Relaxed surfaces of NbAu3Te4 (P-43m)

Miller indices refer to the conventional cell with roughly a = 6.2 Å. A slab's termination, or an adsorbate's site, needn't be the most stable one. Unless it was free, the lattice is the bulk crystal's, which may come from another functional.

A (100) slab (9 Au, 3 Nb and 12 Te atoms), relaxed in r2SCAN+rVV10 with the first 11 atoms held:
24
Lattice="6.2083 0 0 0 6.2083 0 0 0 31.8764" pbc="T T F"
Au 0 0 12.07
Te 4.633 1.576 13.598
Te 1.576 4.633 13.598
Nb 0 0 15.174
Au 3.104 0 15.174
Au 0 3.104 15.174
Te 1.576 1.576 16.75
Te 4.633 4.633 16.75
Au 0 0 18.278
Te 4.633 1.576 19.807
Te 1.576 4.633 19.807
Te 4.768 1.44 7.355
Te 1.44 4.768 7.355
Au 3.104 0 8.939
Au 0 3.104 8.939
Nb 0 0 9.044
Te 1.602 1.602 10.577
Te 4.607 4.607 10.577
Nb 0 0 21.351
Au 3.104 0 21.394
Au 0 3.104 21.394
Te 1.637 1.637 22.989
Te 4.571 4.571 22.989
Au 0 0 24.181

A (211) slab (15 Au, 5 Nb and 20 Te atoms), relaxed in r2SCAN+rVV10 with the first 16 atoms held:
40
Lattice="8.7799 0 0 0 10.7531 0 0 0 26.2432" pbc="T T F"
Nb 0 3.584 11.211
Te 0 6.314 11.211
Te 4.39 6.259 11.25
Au 4.39 8.961 11.211
Au 2.195 1.792 12.478
Au 6.585 1.792 12.478
Te 2.162 9.843 12.459
Te 6.618 9.843 12.459
Nb 4.39 0 13.746
Te 4.39 2.729 13.746
Au 0 5.377 13.746
Te 0 2.675 13.784
Te 2.228 6.259 14.994
Te 6.552 6.259 14.994
Au 2.195 8.961 15.013
Au 6.585 8.961 15.013
Te 0 10.406 7.159
Te 2.299 6.297 7.342
Te 6.481 6.297 7.342
Au 2.031 8.894 7.831
Au 6.749 8.894 7.831
Nb 4.39 7.219 8.696
Te 4.39 9.945 8.682
Au 0 1.529 8.975
Te 2.207 2.668 9.916
Te 6.573 2.668 9.916
Au 2.18 5.394 9.881
Au 6.6 5.394 9.881
Nb 0 7.16 16.242
Te 0 10.007 16.198
Au 4.39 1.811 16.289
Te 4.39 9.853 16.321
Au 2.207 5.381 17.552
Au 6.573 5.381 17.552
Te 2.166 2.632 17.687
Te 6.614 2.632 17.687
Au 0 8.808 18.505
Nb 4.39 3.647 18.648
Te 0 6.222 18.888
Te 4.39 6.256 18.96
